Relaxed structures: R-3m KTbS2(10-14) on Fm-3m Mg2Sn(111)

4 cells of KTbS2(10-14) on 7 of Mg2Sn(111), with [1-210] along [1-21]; the film is strained by +2.2% and −3.5% in the plane and +0.6% along its normal. The learned potential PET-MAD placed the film on the substrate, for up to three pairs of terminations. DFT then relaxed up to 6 Å on each side of the interface, with the rest of the substrate held and the rest of the film rigid, and the same atoms of each slab alone.

The interface (28 K, 84 Mg, 56 S, 42 Sn and 28 Tb atoms), relaxed in r2SCAN+rVV10:
238
Lattice="0 8.2516 0 -16.6743 -4.1258 0 0 0 56" pbc="T T F"
Mg -14.29 -0.001 7.249
Mg -9.526 -0.001 7.249
Mg -4.762 -0.001 7.249
Mg -16.672 4.125 7.249
Mg -11.908 4.125 7.249
Mg -7.144 4.125 7.249
Mg -2.38 4.125 7.249
Sn -14.293 -2.752 7.899
Sn -11.911 1.374 7.899
Sn -7.146 1.374 7.899
Sn -2.382 1.374 7.899
Sn -9.528 5.5 7.899
Sn -4.764 5.5 7.899
Sn 0 5.5 7.899
Mg -16.671 -1.377 8.988
Mg -11.907 -1.377 8.988
Mg -7.143 -1.377 8.988
Mg -14.289 2.749 8.988
Mg -9.525 2.749 8.988
Mg -4.761 2.749 8.988
Mg -2.379 6.875 8.988
Mg -14.289 -2.752 10.872
Mg -16.671 1.374 10.872
Mg -11.907 1.374 10.872
Mg -7.143 1.374 10.872
Mg -2.379 1.374 10.872
Mg -9.525 5.5 10.872
Mg -4.761 5.5 10.872
Sn -11.91 -1.375 11.878
Sn -7.146 -1.375 11.878
Sn -14.292 2.751 11.878
Sn -9.528 2.75 11.878
Sn -4.764 2.751 11.878
Sn 0 2.75 11.878
Sn -2.382 6.876 11.878
Mg -14.292 0 12.85
Mg -9.528 0 12.85
Mg -4.764 0 12.85
Mg 0 0 12.85
Mg -11.91 4.126 12.85
Mg -7.146 4.126 12.85
Mg -2.382 4.126 12.85
Mg -11.91 -1.375 14.795
Mg -7.146 -1.375 14.795
Mg -14.292 2.751 14.795
Mg -9.528 2.75 14.795
Mg -4.764 2.751 14.795
Mg 0 2.75 14.795
Mg -2.382 6.876 14.795
Sn -14.292 0 15.767
Sn -9.528 0 15.767
Sn -4.764 0 15.767
Sn 0 0 15.767
Sn -11.91 4.126 15.767
Sn -7.146 4.126 15.767
Sn -2.382 4.126 15.767
Mg -14.292 -2.751 16.74
Mg -11.91 1.375 16.74
Mg -7.146 1.375 16.74
Mg -2.382 1.375 16.74
Mg -9.528 5.501 16.74
Mg -4.764 5.501 16.74
Mg 0 5.501 16.74
Mg -14.292 0 18.685
Mg -9.528 0 18.685
Mg -4.764 0 18.685
Mg 0 0 18.685
Mg -11.91 4.126 18.685
Mg -7.146 4.126 18.685
Mg -2.382 4.126 18.685
Sn -14.292 -2.751 19.657
Sn -11.91 1.375 19.657
Sn -7.146 1.375 19.657
Sn -2.382 1.375 19.657
Sn -9.528 5.501 19.657
Sn -4.764 5.501 19.657
Sn 0 5.501 19.657
Mg -11.91 -1.375 20.63
Mg -7.146 -1.375 20.63
Mg -14.292 2.751 20.63
Mg -9.528 2.75 20.63
Mg -4.764 2.751 20.63
Mg 0 2.75 20.63
Mg -2.382 6.876 20.63
Mg -14.292 -2.751 22.575
Mg -11.91 1.375 22.575
Mg -7.146 1.375 22.575
Mg -2.382 1.375 22.575
Mg -9.528 5.501 22.575
Mg -4.764 5.501 22.575
Mg 0 5.501 22.575
Sn -11.91 -1.375 23.547
Sn -7.146 -1.375 23.547
Sn -14.292 2.751 23.547
Sn -9.528 2.75 23.547
Sn -4.764 2.751 23.547
Sn 0 2.75 23.547
Sn -2.382 6.876 23.547
Mg -14.276 -0.007 24.538
Mg -9.51 0.005 24.53
Mg -4.789 -0.003 24.542
Mg -0.018 0.005 24.526
Mg -11.942 4.111 24.537
Mg -2.362 4.122 24.517
Mg -7.13 4.128 24.618
Mg -16.649 -1.344 26.418
Mg -11.919 -1.335 26.414
Mg -14.355 2.785 26.419
Mg -2.38 6.924 26.421
Mg -7.163 -1.366 26.487
Mg -9.508 2.832 26.5
Mg -4.768 2.813 26.475
Sn -9.477 0.048 27.425
Sn -2.233 4.172 27.4
Sn -14.185 0.022 27.543
Sn -4.836 0.033 27.494
Sn -0.12 0.052 27.456
Sn -12.098 4.156 27.475
Sn -7.134 4.226 27.693
Mg -4.514 5.597 28.237
Mg -14.537 -2.676 28.322
Mg -16.457 1.493 28.323
Mg -11.759 1.453 28.286
Mg -7.151 1.443 28.411
Mg -2.553 1.483 28.365
Mg -9.906 5.676 28.416
S -3.357 5.732 30.632
S -11.393 -2.43 30.713
Tb -13.346 -0.411 30.822
S -11.534 1.592 30.778
S -3.2 1.656 30.791
K -0.886 3.63 30.845
Tb -13.18 3.715 30.841
S -15.088 -2.54 30.943
Tb -5.006 -0.421 30.868
K -9.147 3.617 30.885
Tb -5.109 3.709 30.916
K -0.879 7.831 30.911
K -9.187 -0.379 30.981
S -6.897 1.597 31.021
S -15.237 1.675 30.97
S -6.892 5.817 31.134
S -13.364 -0.419 33.575
S -4.999 -0.405 33.636
S -13.325 3.699 33.576
S -5.024 3.686 33.608
Tb -15.156 -2.493 33.787
K -10.995 -2.479 33.827
Tb -15.186 1.638 33.765
Tb -6.847 1.621 33.835
Tb -6.844 5.776 33.812
K -2.684 5.759 33.778
K -11.02 1.628 33.863
K -2.678 1.64 33.856
S -8.685 -0.411 34.036
S -8.68 3.687 34.013
S -0.331 3.69 33.981
S -0.332 7.837 33.999
S -15.135 -2.482 36.566
S -15.135 1.644 36.566
S -6.798 1.644 36.566
S -6.798 5.77 36.566
K -12.8 -0.426 36.763
Tb -8.629 -0.428 36.763
K -4.463 -0.426 36.763
K -12.8 3.7 36.763
Tb -8.629 3.697 36.763
K -4.463 3.7 36.763
Tb -0.292 3.697 36.763
Tb -0.292 7.823 36.763
S -10.463 -2.497 36.961
S -10.463 1.629 36.961
S -2.126 1.629 36.961
S -2.126 5.755 36.961
S -8.618 -0.419 39.528
S -8.618 3.707 39.528
S -0.281 3.707 39.528
S -0.281 7.833 39.528
K -14.621 -2.489 39.725
Tb -10.449 -2.491 39.725
K -14.621 1.637 39.725
Tb -10.449 1.635 39.725
K -6.283 1.637 39.725
Tb -2.112 1.635 39.725
K -6.283 5.763 39.725
Tb -2.112 5.76 39.725
S -12.283 -0.434 39.923
S -3.946 -0.434 39.923
S -12.283 3.692 39.923
S -3.946 3.692 39.923
S -10.439 -2.482 42.491
S -10.439 1.644 42.491
S -2.102 1.644 42.491
S -2.102 5.77 42.491
K -16.441 -0.426 42.687
Tb -12.269 -0.428 42.687
K -8.104 -0.426 42.687
Tb -3.932 -0.428 42.687
K -16.441 3.7 42.687
Tb -12.269 3.697 42.687
K -8.104 3.7 42.687
Tb -3.932 3.698 42.687
S -14.104 -2.497 42.885
S -14.104 1.629 42.885
S -5.767 1.629 42.885
S -5.767 5.755 42.885
S -12.243 -0.429 45.452
S -3.906 -0.429 45.452
S -12.243 3.696 45.452
S -3.906 3.696 45.452
Tb -14.043 -2.496 45.652
S -15.92 -0.43 45.742
S -7.583 -0.43 45.742
Tb -14.043 1.63 45.652
K -9.939 1.636 45.652
Tb -5.706 1.63 45.652
K -1.602 1.636 45.652
S -15.92 3.696 45.742
S -7.583 3.696 45.742
K -9.939 5.761 45.652
Tb -5.706 5.755 45.652
K -1.602 5.761 45.652
S -14.134 -2.493 48.393
Tb -16.017 -0.43 48.379
Tb -7.68 -0.43 48.379
S -14.134 1.633 48.393
S -5.797 1.633 48.393
Tb -16.017 3.696 48.379
Tb -7.68 3.696 48.379
S -5.797 5.759 48.393
K -11.757 -0.428 48.775
K -3.42 -0.428 48.775
S -9.368 1.633 48.772
S -1.03 1.633 48.772
K -11.757 3.697 48.775
K -3.42 3.697 48.775
S -9.368 5.759 48.772
S -1.03 5.759 48.772

The strained slab of R-3m KTbS2(10-14) alone (28 K, 56 S and 28 Tb atoms), relaxed in r2SCAN+rVV10:
112
Lattice="0 8.2516 0 -16.6743 -4.1258 0 0 0 32" pbc="T T F"
S -11.523 -2.488 6.948
K -9.136 -0.424 6.937
S -11.523 1.638 6.948
S -3.186 1.638 6.947
K -9.135 3.701 6.937
K -0.798 3.701 6.935
S -3.186 5.763 6.947
K -0.798 7.827 6.938
S -15.107 -2.488 7.325
Tb -13.225 -0.425 7.343
Tb -4.888 -0.425 7.343
S -15.107 1.638 7.325
S -6.77 1.637 7.325
Tb -13.225 3.7 7.343
Tb -4.887 3.7 7.343
S -6.77 5.763 7.325
S -13.314 -0.426 9.975
S -4.977 -0.426 9.975
S -13.314 3.7 9.975
S -4.977 3.7 9.975
Tb -15.195 -2.489 10.076
K -10.962 -2.49 10.08
Tb -15.196 1.637 10.076
K -10.962 1.637 10.081
Tb -6.859 1.636 10.076
K -2.624 1.637 10.08
Tb -6.858 5.762 10.076
K -2.625 5.763 10.078
S -8.662 -0.426 10.265
S -8.662 3.7 10.265
S -0.325 3.7 10.265
S -0.325 7.826 10.265
S -15.135 -2.484 12.846
S -15.135 1.642 12.846
S -6.798 1.642 12.846
S -6.798 5.767 12.846
K -12.8 -0.429 13.043
Tb -8.628 -0.431 13.043
K -4.463 -0.429 13.043
K -12.8 3.697 13.043
Tb -8.628 3.695 13.043
K -4.463 3.697 13.043
Tb -0.291 3.695 13.043
Tb -0.291 7.821 13.043
S -10.463 -2.499 13.241
S -10.463 1.627 13.241
S -2.126 1.627 13.241
S -2.126 5.753 13.241
S -8.618 -0.421 15.809
S -8.618 3.705 15.809
S -0.281 3.705 15.809
S -0.281 7.83 15.809
K -14.62 -2.492 16.005
Tb -10.449 -2.494 16.005
K -14.62 1.634 16.005
Tb -10.449 1.632 16.005
K -6.283 1.634 16.005
Tb -2.112 1.632 16.005
K -6.283 5.76 16.005
Tb -2.112 5.758 16.005
S -12.283 -0.436 16.203
S -3.946 -0.436 16.203
S -12.283 3.69 16.203
S -3.946 3.69 16.203
S -10.438 -2.484 18.771
S -10.438 1.642 18.771
S -2.101 1.642 18.771
S -2.101 5.768 18.771
K -16.441 -0.429 18.967
Tb -12.269 -0.431 18.968
K -8.103 -0.429 18.967
Tb -3.932 -0.431 18.968
K -16.441 3.697 18.967
Tb -12.269 3.695 18.968
K -8.103 3.697 18.967
Tb -3.932 3.695 18.968
S -14.103 -2.499 19.166
S -14.103 1.627 19.166
S -5.766 1.627 19.166
S -5.766 5.753 19.166
S -12.243 -0.432 21.733
S -3.906 -0.432 21.733
S -12.243 3.694 21.733
S -3.906 3.694 21.733
Tb -14.043 -2.499 21.932
Tb -14.043 1.627 21.932
K -9.938 1.633 21.932
Tb -5.706 1.627 21.932
K -1.601 1.633 21.932
K -9.938 5.759 21.932
Tb -5.706 5.753 21.932
K -1.601 5.759 21.932
S -15.919 -0.432 22.023
S -7.582 -0.432 22.023
S -15.919 3.694 22.023
S -7.582 3.694 22.023
S -14.134 -2.495 24.673
Tb -16.017 -0.433 24.659
Tb -7.68 -0.433 24.659
S -14.134 1.631 24.673
S -5.797 1.631 24.673
Tb -16.017 3.693 24.659
Tb -7.68 3.693 24.659
S -5.797 5.757 24.673
K -11.756 -0.431 25.055
K -3.419 -0.431 25.055
S -9.367 1.631 25.052
S -1.03 1.631 25.052
K -11.756 3.695 25.055
K -3.419 3.695 25.055
S -9.367 5.756 25.052
S -1.03 5.756 25.052
